Relaxed surfaces of Ba3IF5 (P4/nmm)

Miller indices refer to the conventional cell with roughly a = 4.4 Å, c = 21.4 Å. A slab's termination, or an adsorbate's site, needn't be the most stable one. Unless it was free, the lattice is the bulk crystal's, which may come from another functional.

A (001) slab (6 Ba, 10 F and 2 I atoms), relaxed in r2SCAN:
18
Lattice="4.4323 0 0 0 4.4323 0 0 0 34.2837" pbc="T T F"
I 3.324 3.324 7.866
Ba 1.108 1.108 9.54
F 3.324 1.108 11.034
F 1.108 3.324 11.034
Ba 3.324 3.324 12.546
F 3.324 1.108 14.079
F 1.108 3.324 14.079
Ba 1.108 1.108 15.611
F 3.324 1.108 17.142
F 1.108 3.324 17.142
Ba 3.324 3.324 18.673
F 3.324 1.108 20.205
F 1.108 3.324 20.205
Ba 1.108 1.108 21.737
F 3.324 1.108 23.25
F 1.108 3.324 23.25
Ba 3.324 3.324 24.744
I 1.108 1.108 26.418
